Relaxed structures: CuPd(110) on LiNbO3(11−20) (lithium niobate structure)

The metal film is strained to fit the substrate, and the learned potential PET-MAD placed it. DFT then relaxed the substrate's upper half and the film's two nearest planes, with the rest of the film rigid.

The substrate's slab alone (24 Li, 24 Nb and 72 O atoms), relaxed in r2SCAN+rVV10:
120
Lattice="-7.495 0 0 -1.5454 -16.3638 0 0 0 28.7662" pbc="T T F"
O -6.179 -14.948 5.5
O -5.663 -9.493 5.5
O -5.148 -4.038 5.5
O -2.666 -11.269 5.59
O -2.151 -5.815 5.59
O -1.636 -0.36 5.59
O -8.362 -13.281 5.725
O -7.847 -7.827 5.725
O -7.332 -2.372 5.725
Li -5.048 -16.258 6.216
Li -8.902 -15.897 6.167
Li -4.532 -10.804 6.216
Li -8.387 -10.443 6.167
Li -4.017 -5.349 6.216
Li -7.872 -4.988 6.167
Nb -6.562 -13.493 6.416
Nb -6.047 -8.039 6.416
Nb -5.532 -2.584 6.416
O -4.62 -12.904 6.51
Nb -2.633 -12.815 6.497
O -4.104 -7.449 6.51
Nb -2.118 -7.36 6.497
O -3.589 -1.994 6.51
Nb -1.603 -1.905 6.497
O -6.856 -11.411 7.259
O -6.34 -5.956 7.259
O -5.825 -0.501 7.259
O -2.427 -14.783 7.388
O -1.911 -9.328 7.388
O -1.396 -3.874 7.388
O -6.964 -14.132 8.112
O -2.132 -12.114 8.132
O -6.449 -8.677 8.112
O -1.617 -6.659 8.132
O -5.934 -3.222 8.112
O -1.102 -1.205 8.132
O -4.911 -15.787 8.302
O -4.396 -10.332 8.302
O -3.88 -4.878 8.302
Nb -6.924 -16.11 8.887
Nb -3.123 -15.692 8.903
Nb -6.409 -10.655 8.887
Nb -2.607 -10.237 8.903
Nb -5.894 -5.2 8.887
Nb -2.092 -4.783 8.903
Li -8.691 -13.591 9.07
Li -8.176 -8.136 9.07
Li -7.661 -2.682 9.07
Li -5.142 -13.7 9.195
Li -4.627 -8.245 9.195
Li -4.112 -2.791 9.195
O -8.633 -15.763 9.646
O -8.117 -10.308 9.646
O -7.602 -4.854 9.646
O -3.277 -14.091 9.889
O -2.762 -8.636 9.889
O -2.247 -3.182 9.889
O -5.863 -12.07 9.973
O -5.348 -6.616 9.973
O -4.833 -1.161 9.973
O -6.145 -14.818 10.588
O -3.058 -11.361 10.607
O -5.629 -9.364 10.588
O -2.543 -5.906 10.607
O -5.114 -3.909 10.588
O -2.028 -0.452 10.607
O -8.348 -13.018 10.934
O -7.833 -7.563 10.934
O -7.318 -2.108 10.934
Li -4.896 -10.984 11.334
Li -4.381 -5.53 11.334
Li -3.866 -0.075 11.334
Li -8.912 -16.306 11.469
Li -8.397 -10.852 11.469
Li -7.882 -5.397 11.469
Nb -2.855 -12.951 11.612
Nb -2.34 -7.497 11.612
Nb -1.825 -2.042 11.612
Nb -6.64 -13.387 11.676
Nb -6.125 -7.933 11.676
Nb -5.61 -2.478 11.676
O -4.644 -13.063 12.232
O -4.129 -7.608 12.232
O -3.614 -2.153 12.232
O -2.385 -14.83 12.389
O -6.677 -11.396 12.44
O -1.87 -9.375 12.389
O -6.162 -5.942 12.44
O -1.355 -3.921 12.389
O -5.646 -0.487 12.44
O -2.186 -12.028 13.12
O -1.671 -6.573 13.12
O -1.156 -1.119 13.12
O -7.11 -14.126 13.31
O -6.595 -8.671 13.31
O -6.08 -3.216 13.31
O -4.858 -15.595 14.044
Nb -2.879 -15.518 14.03
O -4.343 -10.14 14.044
Nb -2.364 -10.064 14.03
O -3.828 -4.686 14.044
Nb -1.849 -4.609 14.03
Nb -6.807 -16.201 14.135
Nb -6.292 -10.746 14.135
Nb -5.777 -5.292 14.135
Li -4.751 -13.504 14.345
Li -4.236 -8.049 14.345
Li -3.721 -2.595 14.345
Li -8.64 -13.08 14.377
Li -8.124 -7.625 14.377
Li -7.609 -2.171 14.377
O -8.628 -16.066 14.804
O -8.113 -10.611 14.804
O -7.598 -5.156 14.804
O -2.869 -13.972 14.941
O -2.354 -8.517 14.941
O -1.839 -3.063 14.941
O -5.872 -12.188 15.057
O -5.357 -6.733 15.057
O -4.842 -1.278 15.057

The strained film alone (40 Cu and 40 Pd atoms), relaxed in r2SCAN+rVV10:
80
Lattice="-7.495 0 0 -1.5454 -16.3638 0 0 0 28.7662" pbc="T T F"
Pd -2.111 -15.553 17.215
Cu -4.657 -14.735 17.181
Pd -7.203 -13.917 17.215
Cu -2.254 -13.098 17.181
Pd -4.8 -12.28 17.215
Cu -7.346 -11.462 17.181
Pd -2.397 -10.644 17.215
Cu -4.943 -9.826 17.181
Pd -7.489 -9.008 17.215
Cu -2.54 -8.189 17.181
Pd -5.086 -7.371 17.215
Cu -7.632 -6.553 17.181
Pd -2.683 -5.735 17.215
Cu -5.229 -4.917 17.181
Pd -7.775 -4.098 17.215
Cu -2.826 -3.28 17.181
Pd -5.372 -2.462 17.215
Cu -0.423 -1.644 17.181
Pd -2.969 -0.826 17.215
Cu -5.515 -0.007 17.181
Pd -5.859 -15.552 19.294
Cu -8.405 -14.734 19.301
Pd -3.456 -13.916 19.294
Cu -6.002 -13.098 19.301
Pd -8.548 -12.28 19.294
Cu -3.599 -11.461 19.301
Pd -6.145 -10.643 19.294
Cu -1.196 -9.825 19.301
Pd -3.742 -9.007 19.294
Cu -6.288 -8.189 19.301
Pd -1.339 -7.37 19.294
Cu -3.885 -6.552 19.301
Pd -6.431 -5.734 19.294
Cu -1.482 -4.916 19.301
Pd -4.028 -4.098 19.294
Cu -6.574 -3.28 19.301
Pd -1.625 -2.461 19.294
Cu -4.171 -1.643 19.301
Pd -6.717 -0.825 19.294
Cu -1.768 -0.007 19.301
Pd -2.11 -15.553 21.414
Cu -4.656 -14.735 21.414
Pd -7.202 -13.917 21.414
Cu -2.253 -13.098 21.414
Pd -4.799 -12.28 21.414
Cu -7.345 -11.462 21.414
Pd -2.396 -10.644 21.414
Cu -4.942 -9.826 21.414
Pd -7.488 -9.008 21.414
Cu -2.539 -8.189 21.414
Pd -5.085 -7.371 21.414
Cu -7.631 -6.553 21.414
Pd -2.682 -5.735 21.414
Cu -5.228 -4.917 21.414
Pd -7.774 -4.098 21.414
Cu -2.825 -3.28 21.414
Pd -5.371 -2.462 21.414
Cu -0.422 -1.644 21.414
Pd -2.968 -0.826 21.414
Cu -5.514 -0.007 21.414
Pd -5.857 -15.553 23.511
Cu -8.403 -14.735 23.511
Pd -3.454 -13.917 23.511
Cu -6 -13.098 23.511
Pd -8.546 -12.28 23.511
Cu -3.597 -11.462 23.511
Pd -6.143 -10.644 23.511
Cu -1.194 -9.826 23.511
Pd -3.74 -9.008 23.511
Cu -6.286 -8.189 23.511
Pd -1.337 -7.371 23.511
Cu -3.883 -6.553 23.511
Pd -6.429 -5.735 23.511
Cu -1.48 -4.917 23.511
Pd -4.026 -4.098 23.511
Cu -6.572 -3.28 23.511
Pd -1.623 -2.462 23.511
Cu -4.169 -1.644 23.511
Pd -6.715 -0.826 23.511
Cu -1.766 -0.007 23.511
